Trigonal RuCuO3 from first principles

RuCuO3 was derived from FeCuO3 (R-3; itself a constructed crystal) by replacing Fe by Ru.

How was it computed?
Structure relaxed by PBEsol in our DFT code. Relaxed separately: the machine-learned potential PET-OMat-S and optPBE-vdW (VASP).

Computing times, on virtual CPUs of a shared AMD EPYC server
Method | k-points | One run
PBEsol (our DFT code) | 8×8×8 | 43 s on 1 CPU
optPBE-vdW (VASP) | 8×8×8 | not given
r2SCAN (GPAW) | 8×8×8 | not given
HSE06 (our DFT code) | 5×5×5 | 47 s on 2 CPUs
HISS (our DFT code) | 5×5×5 | 73 s on 2 CPUs
HSE06 (VASP) | 5×5×5 | not given
PET-OMat-S | n/a | under 1 s on 1 CPU
PBEsol+DMFT (w2dynamics) | 8×8×8 | not given
One run is the wall time to compute the 10-atom cell from scratch, at fixed geometry with those k-points, plus any analysis of its bands, orbitals and charges, which differs between methods. DMFT's k-points and times are for primitive cells, which can have fewer atoms, and one run covers its bands and all the iterations of its loop.

A machine-learned potential finds that this structure, once disturbed, distorts and gains at least 52 meV per atom. optPBE-vdW is a nonlocal van der Waals functional whose exchange was fitted to molecular dimers. The density of states is a broadened average over interpolated bands, and can be 20% or more from the value at the Fermi level itself. A review of the runs doubts the band gap and density of states from r2SCAN (GPAW), HSE06 (our DFT code), HISS (our DFT code) and HSE06 (VASP), as a missing or small moment may come from starting with too little spin, or none.

Where are the atoms?
data_RuCuO3
_symmetry_space_group_name_H-M 'R-3'
_symmetry_Int_Tables_number 148
_cell_length_a 4.976
_cell_length_b 4.976
_cell_length_c 14.124
_cell_angle_alpha 90
_cell_angle_beta 90
_cell_angle_gamma 120
loop_
_atom_site_label
_atom_site_fract_x
_atom_site_fract_y
_atom_site_fract_z
O1 0.3619 0.0173 0.0806
Ru1 0 0 0.3429
Cu1 0 0 0.1415

What is known of its stability?
At 0 K, PBEsol finds it unstable, with imaginary vibration at the zone centre (down to 165i cm⁻¹).

What does the calculation predict?
Property | Method and value
Formation energy (eV/atom) | PBEsol gives −0.798, optPBE-vdW gives −0.948
Volume per atom (Å³) | PBEsol gives 10.09, PET-OMat-S gives 10.61, optPBE-vdW gives 10.71
Density of states at E_F (states/eV per atom) | PBEsol gives 0.70, optPBE-vdW gives 0.84
Highest phonon at Γ (cm⁻¹) | PBEsol gives 581, PET-OMat-S gives 542

It has no band gap in PBEsol, and the states at the Fermi level are mainly Ru d and O p. Dynamical mean-field theory (PBEsol+DMFT in w2dynamics; U = 9.4 eV and J = 0.98 eV on Cu d; U = 4.8 eV and J = 0.62 eV on Ru d; a static U of 8 eV on O p) describes the paramagnet at 600 K. Such results depend on U and J, and some true Mott insulators stay metals. The paramagnet is a Fermi liquid. It has a mass enhancement of 2.6 and unscreened d moments of up to 0.9 μB.